Relaxed surfaces of VTe (P63/mmc)

Miller indices refer to the conventional cell with roughly a = 4.1 Å, c = 6.2 Å. A slab's termination, or an adsorbate's site, needn't be the most stable one. Unless it was free, the lattice is the bulk crystal's, which may come from another functional.

A (10-11) slab with H added as an adsorbate (1 H, 12 Te and 12 V atoms, net moment 0.9 μB), relaxed in r2SCAN with the first 13 atoms held:
25
Lattice="7.323 0 0 -2.4132 8.0537 0 0 0 23.8957" pbc="T T F"
Te 3.692 3.279 7.203
Te 2.652 7.38 7.286
V 2.561 0.752 7.625
Te 0.077 2.445 7.731
Te -1.004 6.059 7.698
V 1.478 4.84 7.8
V 0.256 0.075 8.801
V 4.988 1.564 9.046
V 3.814 5.459 9.074
Te 2.51 0.742 10.362
Te 1.302 4.789 10.514
V 0.029 2.263 10.697
V -1.152 6.178 10.699
Te 4.892 3.649 10.891
Te 3.68 7.7 11.021
V 2.393 2.954 12.301
V 1.213 6.904 12.331
V 1.023 0.301 12.567
V 4.782 3.545 13.609
Te -0.079 2.381 13.71
Te -1.193 5.992 13.673
V 3.632 7.749 13.816
Te 3.535 1.064 14.132
Te 2.584 5.169 14.099
H 1.613 4.778 15.411

A (10-11) slab (12 Te and 12 V atoms), relaxed in r2SCAN with the first 13 atoms held:
24
Lattice="7.323 0 0 -2.4132 8.0537 0 0 0 23.8957" pbc="T T F"
Te 3.692 3.279 7.203
Te 2.652 7.38 7.286
V 2.561 0.752 7.625
Te 0.077 2.445 7.731
Te -1.004 6.059 7.698
V 1.478 4.84 7.8
V 0.256 0.075 8.801
V 4.988 1.564 9.046
V 3.814 5.459 9.074
Te 2.51 0.742 10.362
Te 1.302 4.789 10.514
V 0.029 2.263 10.697
V -1.152 6.178 10.699
Te 4.9 3.653 10.882
Te 3.691 7.698 11.033
V 2.388 2.982 12.321
V 1.21 6.878 12.35
V 1.032 0.31 12.592
V 4.723 3.601 13.596
Te -0.117 2.382 13.695
Te -1.201 5.996 13.666
V 3.64 7.692 13.771
Te 3.547 1.061 14.11
Te 2.509 5.164 14.189
